Relaxed surfaces of Ti4BN2 (C2/m)

Miller indices refer to the conventional cell with roughly a = 10.0 Å, b = 3.0 Å, c = 5.2 Å, beta = 100.0°. A slab's termination, or an adsorbate's site, needn't be the most stable one. Unless it was free, the lattice is the bulk crystal's, which may come from another functional.

A (001) slab (3 B, 6 N and 12 Ti atoms), relaxed in r2SCAN:
21
Lattice="3.058 0 0 1.529 5.1266 0 0 0 28.7512" pbc="T T F"
Ti 3.058 1.926 7.466
N 1.529 3.12 7.948
Ti 3.058 4.528 8.643
B 3.058 0.842 9.236
Ti 1.529 2.262 9.91
N 3.058 3.665 10.533
Ti 1.529 4.903 11.154
Ti 3.058 2.828 12.476
N 1.529 4.08 13.09
Ti 1.529 0.329 13.78
B 3.058 1.758 14.376
Ti 1.529 3.187 14.971
N 3.058 4.562 15.662
Ti 3.058 0.687 16.275
Ti 3.058 3.739 17.598
N 1.529 4.977 18.218
Ti 1.529 1.253 18.841
B 3.058 2.673 19.516
Ti 1.529 4.114 20.108
N 1.529 0.396 20.803
Ti 3.058 1.589 21.285

A (31-1) slab (5 B, 10 N and 20 Ti atoms), relaxed in r2SCAN:
35
Lattice="6.0275 0 0 2.9528 6.1538 0 0 0 23.5201" pbc="T T F"
B 8.961 6.135 7.244
N 2.936 3.06 7.417
N 5.956 3.077 7.404
Ti 4.506 1.638 7.499
Ti 1.371 1.647 7.555
Ti 4.389 4.528 7.585
Ti 7.517 4.47 7.57
B 4.473 1.503 9.592
Ti 2.961 3.092 9.623
Ti 5.94 3.122 9.582
N 4.425 4.586 9.613
N 7.444 4.589 9.602
Ti 8.916 6.072 9.596
Ti 5.971 6.022 9.658
Ti 4.403 4.629 11.672
Ti 7.474 4.619 11.747
Ti 1.446 1.388 11.848
Ti 4.402 1.398 11.773
B 2.925 3.008 11.76
N 5.895 6.101 11.76
N 8.934 6.069 11.76
N 1.424 1.431 13.907
N 4.432 1.428 13.918
Ti 2.888 2.925 13.897
Ti 5.937 2.895 13.938
B 7.403 4.514 13.928
Ti 5.914 6.098 13.924
Ti 8.859 6.149 13.862
Ti 1.46 1.489 15.935
Ti 4.36 1.547 15.95
Ti 4.479 4.37 15.965
Ti 7.37 4.379 16.021
N 5.92 2.94 16.116
N 2.913 2.957 16.103
B 5.868 6.036 16.276

A (101) slab (5 B, 10 N and 20 Ti atoms), relaxed in r2SCAN:
35
Lattice="3.058 0 0 0 12.2528 0 0 0 23.3925" pbc="T T F"
B 1.529 7.589 7.278
N 1.529 4.412 7.373
N 1.529 10.722 7.367
Ti 0 3.091 7.493
Ti 0 5.987 7.499
Ti 0 9.18 7.533
Ti 0 12.011 7.579
Ti 1.529 4.477 9.534
N 0 6.01 9.518
Ti 1.529 10.699 9.539
B 0 2.929 9.584
Ti 1.529 7.42 9.551
N 0 12.109 9.591
Ti 1.529 1.389 9.674
Ti 0 6.053 11.62
N 1.529 7.445 11.645
N 1.529 1.366 11.748
Ti 0 8.981 11.717
B 1.529 10.532 11.696
Ti 0 12.084 11.675
Ti 0 2.759 11.772
Ti 1.529 7.423 13.718
Ti 1.529 1.391 13.842
B 0 5.883 13.808
N 0 8.956 13.802
N 0 2.802 13.874
Ti 1.529 4.335 13.858
Ti 1.529 10.365 13.853
Ti 0 9.054 15.813
Ti 0 2.825 15.894
Ti 0 5.721 15.899
Ti 0 11.884 15.86
N 1.529 4.399 16.019
N 1.529 10.342 16.026
B 1.529 1.223 16.115
